Relaxed crystal structures

Fe30Pd23 (R-3), relaxed in r2SCAN:
{"group": "R-3", "cell": {"a": 11.335, "c": 19.325}, "sites": [["Fe", "18f", 0.0194, 0.1355, 0.6994], ["Fe", "18f", 0.0276, 0.2206, 0.2294], ["Fe", "18f", 0.0455, 0.2718, 0.6034], ["Fe", "18f", 0.058, 0.1939, 0.097], ["Fe", "18f", 0.0861, 0.5825, 0.1712], ["Pd", "3a", 0, 0, 0], ["Pd", "6c", 0, 0, 0.1814], ["Pd", "6c", 0, 0, 0.4267], ["Pd", "18f", 0.0276, 0.2575, 0.8196], ["Pd", "18f", 0.0525, 0.2628, 0.3764], ["Pd", "18f", 0.0613, 0.5041, 0.6311]]}
